Relaxed structures from a DFT study of these cases:
- an O vacancy with 2 N in place of 2 O beside it near the interface of amorphous Al2O3 on amorphous InGaZnO4
- an O vacancy near the interface of amorphous Al2O3 on amorphous InGaZnO4

They can include metastable forms and reference structures, such as a clean host or a free molecule. Learned potentials proposed many of the starting structures, and made any amorphous part.

A periodic cell (Al52Ga20In20N2O155Zn20), relaxed in r2SCAN:
269
Lattice="11 0 0 0 11 0 0 0 25.6374" pbc="T T T"
In 2.305 3.47 0.063
O 9.741 4.897 0.189
N 5.35 6.923 0.196
O 0.375 10.046 0.204
O 7.499 9.327 0.345
Zn 3.547 0.658 0.731
Ga 5.918 5.309 0.905
Zn 6.659 10.981 0.919
O 5.613 3.321 1.017
In 3.684 7.861 1
O 1.521 7.822 1.099
In 9.415 9.123 1.076
In 0.177 6.172 1.183
Zn 10.552 3.148 1.458
O 10.976 1.206 1.573
O 2.933 2.268 1.634
O 3.368 9.934 1.615
O 8.492 3.124 1.718
Zn 1.486 9.732 1.815
O 0.675 4.462 2.317
Ga 6.647 3.165 2.527
O 9.639 7.42 2.498
O 8.773 10.552 2.495
O 5.856 0.156 2.6
N 6.573 5.201 2.715
Ga 10.332 0.345 3.036
O 4.423 7.774 3.053
Zn 8.346 5.968 3.226
O 0.391 9.781 3.424
Ga 3.079 2.191 3.451
O 1.102 6.78 3.596
In 4.327 10.005 3.57
Zn 9.091 2.942 3.738
O 4.795 2.852 3.799
O 7.336 2.202 3.926
Ga 10.753 7.992 3.916
Ga 1.322 4.919 3.987
Zn 5.067 4.855 4.002
O 2.918 0.483 4.117
Zn 2.901 7.217 4.178
In 7.296 10.968 4.164
O 9.426 4.697 4.348
O 10.261 1.502 4.464
O 1.823 3.101 4.452
O 3.245 5.314 4.472
In 5.979 7.439 4.496
O 5.93 9.46 4.824
Zn 1.604 10.321 4.981
O 7.89 6.941 5.06
O 2.926 8.911 5.069
Ga 5.753 2.502 5.42
O 8.77 10.122 5.452
O 6.213 4.329 5.603
Zn 0.257 2.98 5.713
O 10.63 8.123 5.702
O 0.915 4.991 5.901
O 6.628 0.997 5.963
In 8.311 5.003 6.065
O 4.964 6.844 6.22
In 2.868 4.107 6.318
In 9.759 0.614 6.456
O 4.181 2.377 6.546
In 8.701 8.314 6.625
Zn 0.297 6.592 6.744
O 0.806 10.799 6.69
In 3.804 8.376 6.921
O 9.713 2.705 6.951
Zn 2.767 1.011 7.086
O 1.534 2.589 7.212
O 4.103 10.465 7.296
Zn 5.653 5.421 7.432
O 9.426 6.353 7.421
O 1.722 7.771 7.596
In 6.337 10.854 7.629
O 7.058 8.857 7.818
O 7.435 4.474 7.884
Ga 0.814 9.389 7.905
O 3.992 4.534 8.025
O 8.444 0.451 8.117
In 8.088 2.568 8.503
Ga 4.424 2.756 8.54
O 6.076 1.899 8.646
O 10.108 9.076 8.591
In 0.285 3.077 8.837
O 4.164 8.389 9.031
O 3.325 1.226 9.137
Zn 8.583 5.532 9.079
Ga 3.863 10.287 9.21
O 5.908 6.164 9.298
O 1.939 9.825 9.359
O 10.953 1.123 9.507
O 9.46 3.799 9.629
Zn 2.269 7.657 9.578
In 6.278 8.195 9.66
O 5.686 10.426 9.784
O 1.757 3.912 10.008
In 9.357 10.93 9.957
Ga 10.003 7.915 10.112
Zn 1.638 0.56 10.165
O 8.338 7.088 10.231
O 0.511 6.943 10.344
O 4.579 3.444 10.377
Ga 4.707 5.308 10.38
Zn 6.102 1.288 10.549
O 8.065 1.494 10.577
O 3.214 6.45 10.765
Ga 2.93 3.003 11.195
O 9.799 9.387 11.276
In 1.278 5.362 11.574
O 2.199 1.417 11.746
In 9.185 2.828 11.711
O 5.895 8.515 11.932
O 3.377 9.382 11.857
O 5.453 5.953 12.041
Zn 7.534 6.278 11.962
Ga 4.231 7.537 11.99
O 10.965 3.705 12.132
O 5.226 1.246 12.237
O 8.137 4.529 12.378
Zn 4.995 10.353 12.4
O 2.889 4.258 12.51
O 10.161 1.13 12.801
Ga 0.985 1.289 13.119
Ga 9.813 8.921 13.069
O 8.305 7.753 13.176
O 0.561 8.256 13.406
Ga 2.288 9.13 13.354
Zn 4.362 4.926 13.465
O 3.276 7.343 13.519
O 0.632 5.584 13.632
Ga 5.937 2.055 13.695
Ga 6.699 8.438 13.749
O 7.799 2.193 13.774
Al 0.02 3.983 13.88
O 5.89 3.856 14.013
Al 7.774 4.068 14.047
O 6.254 10.196 14.039
O 1.515 10.754 13.969
O 1.05 2.64 14.34
Al 0.672 6.955 14.639
O 9.499 9.921 14.552
In 9.303 1.048 14.796
O 9.499 3.862 14.811
O 7.477 5.574 15.024
O 3.104 9.219 15.118
O 5.755 7.607 15.2
Al 3.659 7.499 15.343
O 5.323 1.45 15.374
O 4.154 5.692 15.377
O 10.212 7.202 15.572
O 1.989 6.752 15.741
Al 1.941 10.412 15.726
Al 6.183 10.922 15.651
Al 5.855 5.657 15.844
O 3.079 3.408 15.891
Al 9.833 8.944 16
Al 1.401 2.532 16.117
Al 8.656 6.458 16.05
O 7.83 0.246 16.213
Al 2.498 5.064 16.166
O 2.223 1.001 16.325
O 8.205 8.223 16.332
O 10.55 1.872 16.389
O 0.714 4.263 16.414
O 0.438 9.628 16.419
Al 4.589 2.725 16.45
Al 9.858 3.558 16.663
O 5.76 4.062 16.799
O 5.519 9.746 16.757
Al 6.517 8.223 16.892
O 8.098 2.728 17.141
O 8.918 5.098 17.179
O 3.991 7.661 17.299
O 6.671 6.386 17.355
Al 7.323 4.217 17.609
O 2.688 10.125 17.661
Al 7.897 1.1 17.767
Al 4.192 9.323 17.838
O 4.256 1.854 17.935
O 2.614 5.24 17.934
O 1.523 2.532 18.142
Al 0.972 9.528 18.144
Al 2.589 1.008 18.181
Al 2.847 6.892 18.446
O 10.256 3.451 18.538
Al 1.129 4.32 18.506
O 1.42 7.895 18.625
O 6.482 0.506 18.656
O 9.33 0.778 18.742
Al 10.883 1.781 18.745
O 6.809 8.52 18.656
O 10.213 9.037 18.654
O 0.068 5.714 18.843
O 0.855 0.184 18.871
Al 7.215 6.838 19.093
Al 9.445 4.989 19.246
O 7.529 4.526 19.326
Al 10.699 7.378 19.303
O 8.922 6.767 19.367
Al 5.047 1.38 19.463
O 4.573 9.385 19.561
Al 9.472 10.281 19.671
Al 6.359 9.887 19.785
O 3.307 0.776 19.927
O 3.568 6.725 20.058
O 1.793 4.292 20.334
O 6.03 6.275 20.26
O 5.884 2.705 20.406
O 0.409 1.902 20.544
O 7.978 10.17 20.508
Al 6.152 4.513 20.649
Al 0.973 0.186 20.757
O 1.973 9.692 20.813
O 5.554 0.237 20.913
O 9.787 4.687 21.017
O 0.104 7.385 21.029
Al 3.721 10.253 20.979
Al 2.949 5.427 21.052
Al 4.99 7.479 21.101
O 10.41 10.395 21.114
O 6.298 8.686 21.419
Al 1.262 3.058 21.501
O 4.383 4.487 21.564
Al 6.525 1.543 21.69
Al 1.64 8.152 21.763
Al 0.156 5.73 21.878
O 8.193 2.113 21.973
O 3.673 8.482 21.967
Al 8.727 3.841 22.122
Al 7.63 9.573 22.125
O 7.164 4.723 22.174
O 1.952 6.353 22.175
O 2.68 2.407 22.417
O 1.016 0.372 22.595
O 0.607 4.094 22.725
Al 4.163 3.252 22.788
O 3.861 10.931 22.829
O 5.163 6.671 22.899
Al 10.591 10.212 22.875
O 9.076 9.042 23.008
O 7.085 0.075 23.052
O 5.576 2.209 23.083
Al 2.472 0.867 23.301
O 10.15 6.002 23.337
O 0.711 8.81 23.265
Al 6.592 5.794 23.483
Al 4.187 8.012 23.59
Al 8.543 1.53 23.677
Al 5.388 10.885 23.731
O 9.234 3.403 23.791
Al 9.383 7.473 23.823
O 9.927 0.49 24.131
O 7.636 7.122 24.121
O 5.449 9.158 24.202
Al 10.825 4.42 24.328
O 4.076 3.472 24.554
O 2.855 8.258 24.675
O 6.763 4.647 24.881
O 2.121 0.939 25.005
Al 5.695 2.582 24.983
Al 1.08 8.493 24.992
O 7.488 2.014 25.051
Al 6.549 8.126 25.147
O 0.315 2.761 25.236
O 1.292 5.218 25.232
O 5.223 0.766 25.298
O 10.298 7.769 25.337
Al 0.303 0.904 25.414
Ga 8.322 3.723 25.521

A periodic cell (Al52Ga20In20N2O155Zn20, charge +1, net moment 1 μB), relaxed in r2SCAN:
269
Lattice="11 0 0 0 11 0 0 0 25.6374" pbc="T T T"
O 9.75 4.991 0.128
In 2.319 3.509 0.161
O 0.378 10.055 0.219
O 7.538 9.334 0.356
N 5.513 6.859 0.518
Zn 6.893 0.158 0.633
Zn 3.63 0.565 0.686
In 3.615 7.753 1.011
O 5.735 3.233 1.133
In 0.205 6.155 1.118
O 1.491 7.83 1.098
In 9.466 9.131 1.125
Ga 6.14 5.148 1.152
O 3.108 2.228 1.617
O 8.828 2.936 1.635
O 3.397 9.842 1.553
O 0.266 1.127 1.722
Zn 10.737 3.049 1.663
Zn 1.515 9.806 1.827
O 5.684 0.297 2.176
O 0.938 4.462 2.181
Ga 5.783 2.074 2.541
O 9.787 7.427 2.531
O 8.888 10.574 2.557
N 6.763 5.371 2.932
O 4.433 7.671 2.991
Ga 10.432 0.39 3.179
Zn 8.157 3.541 3.313
Ga 2.88 2.047 3.42
Zn 8.613 6.119 3.427
O 0.477 9.748 3.461
In 4.409 9.894 3.457
O 1.28 6.749 3.592
O 7.162 1.988 3.777
O 4.635 2.669 3.885
Ga 1.457 4.89 3.919
Ga 10.956 7.968 3.936
O 2.944 0.329 4.005
Zn 5.22 4.67 4.067
Zn 3.081 7.093 4.298
In 6.148 7.296 4.311
O 6.231 9.362 4.274
In 7.599 10.926 4.308
O 1.7 3.023 4.361
O 9.453 4.497 4.374
O 3.355 5.151 4.462
O 10.271 1.321 4.712
Zn 1.714 10.185 5.005
O 3.123 8.847 5.079
O 7.996 6.853 5.208
Ga 5.695 2.323 5.526
Zn 10.991 3.022 5.492
O 6.292 4.085 5.632
O 10.744 8.053 5.712
O 0.921 4.949 5.796
O 8.862 10.096 5.75
O 6.57 0.805 5.963
O 5.09 6.799 6.09
In 8.433 4.851 6.16
In 2.78 3.971 6.286
O 4.089 2.245 6.539
Zn 0.392 6.516 6.749
In 8.812 8.225 6.734
O 0.993 10.697 6.73
In 9.932 0.581 6.759
O 9.624 2.78 7.025
In 3.962 8.29 6.96
Zn 2.682 0.905 7.109
O 1.41 2.533 7.106
O 4.209 10.371 7.345
Zn 5.659 5.383 7.401
O 9.553 6.223 7.47
O 1.86 7.647 7.588
O 7.058 8.778 7.842
In 6.432 10.805 7.756
O 3.978 4.473 7.932
O 7.415 4.501 7.942
Ga 0.902 9.239 7.881
O 8.456 0.449 8.334
Ga 4.368 2.71 8.496
O 10.185 8.905 8.468
O 6.032 1.886 8.598
In 8.042 2.587 8.569
In 0.238 3.12 8.73
O 3.295 1.181 9.078
Zn 8.606 5.539 9.112
O 4.205 8.314 9.089
O 10.92 1.071 9.226
Ga 3.873 10.21 9.235
O 5.87 6.122 9.292
O 1.96 9.752 9.364
Zn 2.278 7.567 9.587
O 9.482 3.833 9.686
In 6.31 8.14 9.686
O 5.659 10.424 9.898
Zn 1.589 0.563 9.984
O 1.665 3.909 10.006
Ga 10.005 7.934 10.069
O 8.325 7.097 10.244
In 9.384 0.208 10.341
O 4.515 3.405 10.351
Ga 4.694 5.27 10.378
O 0.492 6.934 10.379
Zn 5.99 1.381 10.539
O 7.923 1.721 10.637
O 3.185 6.367 10.794
Ga 2.856 2.999 11.163
O 9.746 9.375 11.241
O 2.132 1.384 11.608
In 1.197 5.324 11.608
In 9.16 3.006 11.715
O 3.404 9.338 11.802
Zn 7.509 6.356 11.988
Ga 4.214 7.492 11.982
O 5.908 8.447 11.974
O 5.419 5.906 12.052
O 10.09 0.994 12.346
O 5.175 1.229 12.252
O 10.985 3.636 12.304
Zn 5.043 10.319 12.284
O 8.122 4.634 12.45
O 2.809 4.171 12.56
Ga 0.859 1.249 12.902
Ga 9.796 8.958 13.043
O 8.305 7.79 13.238
Ga 2.277 9.127 13.27
Zn 4.342 4.841 13.429
O 0.528 8.285 13.385
O 3.22 7.359 13.498
O 0.55 5.608 13.631
Ga 5.96 2 13.677
O 7.831 2.183 13.735
Ga 6.681 8.458 13.784
O 1.473 10.755 13.823
O 5.88 3.804 14.015
Al 0.028 3.99 14.095
Al 7.723 4.086 14.075
O 6.259 10.214 14.055
O 0.672 2.315 14.364
O 9.503 10.02 14.516
Al 0.63 6.996 14.616
In 9.336 1.129 14.802
O 9.387 3.821 14.874
O 7.429 5.601 15.05
O 3.05 9.248 15.085
O 5.709 7.621 15.223
O 4.098 5.694 15.319
Al 3.603 7.521 15.303
O 5.335 1.458 15.374
O 10.183 7.272 15.569
Al 1.863 10.454 15.57
O 1.943 6.773 15.731
Al 6.192 10.938 15.666
O 3.022 3.371 15.757
Al 5.79 5.719 15.831
O 0.652 4.244 15.986
Al 2.426 5.037 16.039
Al 8.634 6.512 16.026
Al 9.79 9.017 15.977
Al 1.341 2.496 16.07
O 7.839 0.321 16.225
O 2.178 0.981 16.291
O 8.161 8.277 16.32
Al 4.564 2.767 16.372
O 0.407 9.703 16.363
O 10.478 1.891 16.559
Al 9.76 3.59 16.695
O 5.698 4.122 16.777
O 5.513 9.767 16.787
Al 6.491 8.234 16.92
O 8.035 2.837 17.242
O 8.912 5.18 17.197
O 3.933 7.678 17.254
O 6.63 6.402 17.376
Al 7.244 4.359 17.616
O 2.691 10.175 17.722
Al 7.881 1.174 17.777
O 2.485 5.204 17.815
Al 4.152 9.326 17.814
O 4.235 1.925 17.879
O 1.509 2.598 18.048
Al 2.582 1.046 18.126
Al 0.947 9.603 18.078
Al 2.7 6.879 18.282
O 10.293 3.546 18.521
O 1.349 7.956 18.538
O 6.455 0.555 18.639
Al 10.853 1.816 18.649
O 10.185 9.118 18.615
Al 1.155 4.311 18.669
O 6.743 8.518 18.698
O 0.834 0.235 18.844
O 9.285 0.855 18.793
O 0.12 5.756 18.936
Al 7.207 6.816 19.138
Al 9.453 5.072 19.237
O 7.46 4.733 19.337
O 8.936 6.845 19.347
Al 10.691 7.46 19.297
Al 5.046 1.514 19.414
O 4.545 9.355 19.602
Al 9.473 10.339 19.673
Al 6.373 9.983 19.762
O 3.305 0.885 19.875
O 3.474 6.746 19.877
O 1.902 4.255 20.347
O 5.954 6.409 20.334
O 5.872 2.822 20.393
O 0.445 1.964 20.481
O 7.976 10.172 20.499
Al 0.97 0.239 20.732
Al 6.11 4.64 20.733
Al 4.843 7.784 20.674
O 5.523 0.34 20.861
O 2.044 9.763 20.851
Al 3.731 10.459 20.931
O 9.744 4.73 21
Al 2.962 5.511 21.019
O 0.09 7.481 21.024
O 10.425 10.431 21.109
Al 1.3 3.05 21.529
O 6.194 8.78 21.455
O 4.395 4.651 21.648
Al 6.485 1.642 21.705
Al 1.649 8.183 21.766
Al 0.118 5.772 21.85
O 8.186 2.136 21.98
O 3.655 8.246 21.97
Al 8.744 3.865 22.149
O 1.887 6.346 22.119
Al 7.609 9.582 22.114
O 7.184 4.78 22.234
O 2.74 2.469 22.472
O 1.03 0.471 22.56
O 0.545 4.084 22.689
O 3.863 10.907 22.771
Al 4.165 3.41 22.887
Al 10.612 10.253 22.874
O 7.026 0.082 23.019
O 9.063 9.054 22.993
O 5.629 2.418 23.079
Al 2.498 0.896 23.304
O 10.135 6.023 23.309
O 0.755 8.877 23.269
Al 4.186 7.918 23.59
Al 8.574 1.534 23.676
Al 6.692 5.699 23.676
O 5.152 6.475 23.701
Al 5.369 10.789 23.71
O 9.231 3.367 23.826
Al 9.394 7.494 23.834
O 9.954 0.494 24.138
O 7.69 7.089 24.215
Al 10.851 4.427 24.331
O 5.423 9.095 24.258
O 4.107 3.529 24.66
O 2.864 8.185 24.689
O 2.155 0.888 25.005
Al 5.734 2.625 24.981
O 6.853 4.52 25.042
Al 1.085 8.514 25.002
O 7.517 1.873 25.109
O 5.197 0.811 25.152
O 1.333 5.22 25.154
Al 6.581 8.104 25.179
O 0.34 2.748 25.314
O 10.318 7.806 25.323
Al 0.367 0.9 25.474
Ga 8.472 3.634 25.617

A periodic cell (Al52Ga20In20N2O155Zn20, charge +1, net moment 1 μB), relaxed in r2SCAN:
269
Lattice="11 0 0 0 11 0 0 0 25.6374" pbc="T T T"
Ga 8.361 3.678 0.23
O 0.15 9.933 0.214
O 7.34 9.096 0.412
In 2.603 4.002 0.508
Zn 3.486 0.509 0.718
Zn 6.44 10.719 0.776
O 8.991 5.284 0.98
In 10.936 6.09 1.105
O 1.253 7.757 1.118
In 9.332 8.994 1.118
O 5.827 3.073 1.217
Ga 5.603 4.966 1.193
N 3.857 5.502 1.246
In 3.349 7.497 1.184
O 3.03 2.198 1.627
O 9.1 2.623 1.571
Zn 0.011 2.851 1.643
O 3.272 9.738 1.634
O 0.398 0.909 1.73
Zn 1.385 9.763 1.816
O 0.894 4.46 2.179
O 5.481 0.232 2.307
Ga 5.8 1.985 2.637
O 9.668 7.437 2.563
O 8.776 10.451 2.58
Zn 8.424 5.799 2.815
N 6.411 5.61 2.856
Ga 10.344 0.278 3.1
O 4.49 7.743 3.068
Ga 2.872 1.997 3.438
Zn 8.833 2.836 3.474
O 0.384 9.693 3.505
In 4.301 9.872 3.552
O 1.209 6.72 3.677
O 7.182 1.911 3.816
O 4.623 2.658 3.913
Zn 5.042 4.724 4.028
Ga 1.37 4.855 3.954
Ga 10.821 7.899 3.963
O 2.894 0.334 4.177
O 9.195 4.573 4.165
O 1.655 2.975 4.349
Zn 3.048 7.072 4.295
O 10.04 1.481 4.429
In 6.164 7.412 4.402
O 6.133 9.486 4.518
In 7.623 10.922 4.469
O 3.233 5.144 4.59
Zn 1.604 10.098 5.012
O 3.046 8.8 5.143
O 7.992 6.983 5.199
O 6.202 4.173 5.549
Ga 5.713 2.379 5.556
Zn 0.095 2.754 5.61
O 0.783 4.816 5.828
O 10.762 8.058 5.764
O 8.954 10.142 5.857
In 8.303 5.015 5.966
O 6.703 0.966 6.132
O 5.078 6.783 6.122
In 2.743 3.965 6.341
O 4.11 2.257 6.57
Zn 0.35 6.448 6.718
In 8.803 8.224 6.763
O 0.995 10.657 6.777
In 3.952 8.256 6.985
In 9.955 0.422 7.13
Zn 2.756 0.831 7.069
O 9.715 2.541 7.106
O 1.458 2.456 7.155
Zn 5.639 5.334 7.38
O 9.501 6.219 7.427
O 4.22 10.339 7.383
O 1.856 7.545 7.606
O 7.445 4.444 7.798
In 6.383 10.809 7.817
O 7.038 8.786 7.855
Ga 0.913 9.135 7.853
O 3.955 4.463 7.989
O 8.365 0.372 8.535
In 8.019 2.559 8.538
Ga 4.33 2.68 8.525
O 10.188 8.911 8.489
O 6.007 1.896 8.671
In 0.221 3.067 8.757
Zn 8.555 5.526 9.032
O 3.276 1.135 9.086
O 4.221 8.271 9.111
O 10.857 1.002 9.29
O 5.916 6.049 9.282
Ga 3.862 10.163 9.288
O 1.957 9.684 9.353
Zn 2.261 7.53 9.6
O 9.444 3.829 9.653
In 6.319 8.092 9.678
Zn 1.572 0.495 9.959
O 1.631 3.904 10.007
O 5.626 10.416 9.972
Ga 9.99 7.949 10.102
O 8.324 7.079 10.228
Ga 4.681 5.239 10.349
O 4.479 3.375 10.382
O 0.473 6.942 10.409
In 9.306 0.223 10.508
Zn 5.953 1.432 10.59
O 7.888 1.777 10.711
O 3.178 6.336 10.791
Ga 2.812 2.99 11.174
O 9.733 9.364 11.314
O 2.064 1.375 11.572
In 1.187 5.335 11.622
In 9.137 3.082 11.703
O 3.422 9.31 11.78
O 5.406 5.875 12.029
Zn 7.491 6.368 11.982
Ga 4.226 7.463 11.973
O 5.934 8.402 11.985
Zn 5.086 10.294 12.237
O 5.142 1.216 12.293
O 10.966 3.65 12.302
O 10.05 1.003 12.474
O 8.101 4.662 12.486
O 2.78 4.161 12.573
Ga 0.858 1.245 12.92
Ga 9.804 8.927 13.124
O 8.315 7.759 13.277
Ga 2.301 9.104 13.257
Zn 4.327 4.832 13.422
O 0.549 8.275 13.411
O 3.238 7.345 13.496
Ga 5.937 2.005 13.699
O 0.55 5.616 13.651
O 7.801 2.195 13.778
Ga 6.693 8.442 13.806
O 1.507 10.747 13.795
O 5.859 3.811 14.041
Al 0.043 3.992 14.1
Al 7.717 4.078 14.102
O 6.278 10.199 14.054
O 0.763 2.357 14.346
O 9.52 9.977 14.607
Al 0.64 6.997 14.65
In 9.312 1.09 14.777
O 9.403 3.823 14.874
O 7.437 5.586 15.086
O 3.098 9.249 15.07
O 5.712 7.608 15.239
O 4.104 5.691 15.325
Al 3.623 7.517 15.306
O 5.324 1.442 15.39
Al 1.908 10.46 15.526
O 10.212 7.266 15.635
O 1.966 6.779 15.745
Al 6.189 10.922 15.663
O 3.042 3.375 15.769
Al 5.791 5.704 15.841
O 0.669 4.244 16.004
Al 2.444 5.04 16.049
Al 8.652 6.505 16.038
Al 1.374 2.494 16.057
Al 9.825 9.004 16.116
O 7.827 0.324 16.223
O 2.218 0.973 16.279
O 8.163 8.251 16.347
O 0.497 9.677 16.327
Al 4.581 2.768 16.379
O 10.494 1.874 16.521
Al 9.775 3.578 16.684
O 5.706 4.114 16.789
O 5.534 9.755 16.802
Al 6.495 8.21 16.934
O 8.925 5.173 17.217
O 8.043 2.849 17.257
O 3.948 7.67 17.287
O 6.614 6.384 17.402
Al 7.243 4.372 17.632
Al 7.88 1.183 17.762
O 2.511 5.199 17.826
Al 4.19 9.311 17.847
O 2.752 10.188 17.751
O 4.262 1.953 17.901
O 1.531 2.573 18.033
Al 1.019 9.589 18.027
Al 2.627 1.051 18.11
Al 2.726 6.865 18.321
O 10.163 9.093 18.44
O 10.327 3.53 18.493
O 1.371 7.956 18.548
O 6.458 0.579 18.638
Al 10.87 1.79 18.608
O 9.299 0.837 18.748
Al 1.177 4.292 18.652
O 6.718 8.503 18.717
O 0.836 0.185 18.817
O 0.146 5.743 18.936
Al 9.46 5.059 19.2
Al 7.202 6.8 19.161
Al 10.697 7.448 19.246
O 8.946 6.851 19.315
Al 5.078 1.552 19.439
O 7.446 4.768 19.356
Al 9.494 10.3 19.582
O 4.55 9.363 19.652
Al 6.373 9.997 19.752
O 3.321 0.922 19.877
O 3.475 6.733 19.934
O 1.964 4.213 20.332
O 0.456 1.909 20.421
O 5.907 2.867 20.446
O 5.963 6.424 20.405
O 7.998 10.176 20.431
Al 0.965 0.181 20.692
Al 4.845 7.796 20.743
Al 6.161 4.669 20.814
O 5.577 0.381 20.868
O 9.737 4.714 20.928
O 2.092 9.733 20.872
Al 3.743 10.521 20.917
O 0.085 7.497 20.98
O 10.437 10.338 21.035
Al 2.967 5.488 21.081
Al 1.321 2.981 21.451
O 6.208 8.815 21.481
Al 6.629 1.702 21.702
O 4.402 4.661 21.811
Al 0.058 5.765 21.759
Al 1.635 8.151 21.774
O 8.232 2.421 22.148
O 1.799 6.284 22.124
O 3.652 8.104 22.08
Al 7.626 9.667 22.066
Al 8.861 4.231 22.397
O 7.121 4.87 22.386
O 0.975 0.448 22.505
O 2.682 2.418 22.501
O 0.479 3.983 22.588
O 3.824 10.914 22.721
Al 10.579 10.254 22.839
O 7.143 0.197 22.948
Al 4.144 3.284 22.918
O 9.039 9.097 22.968
O 5.511 2.127 23.069
O 9.833 5.936 23.051
Al 2.426 0.816 23.31
O 0.7 8.831 23.262
Al 5.391 0.14 23.58
Al 8.605 1.66 23.747
Al 9.384 7.478 23.686
Al 4.115 8.191 23.741
Al 6.599 5.751 23.841
O 9.951 0.537 24.106
O 9.333 3.552 24.115
O 7.708 7.116 24.096
O 5.417 9.402 24.145
Al 0.114 3.908 24.282
O 5.298 6.928 24.299
O 4.139 3.434 24.668
O 2.783 8.236 24.823
Al 6.551 8.224 24.763
O 2.1 0.484 24.967
O 7.481 2.086 25.042
Al 0.966 8.458 25.03
Al 5.728 2.572 25.084
O 6.659 4.626 25.194
O 1.005 5.127 25.169
O 10.22 7.675 25.224
O 5.192 0.79 25.251
O 0.547 2.552 25.318
Al 0.371 0.744 25.475
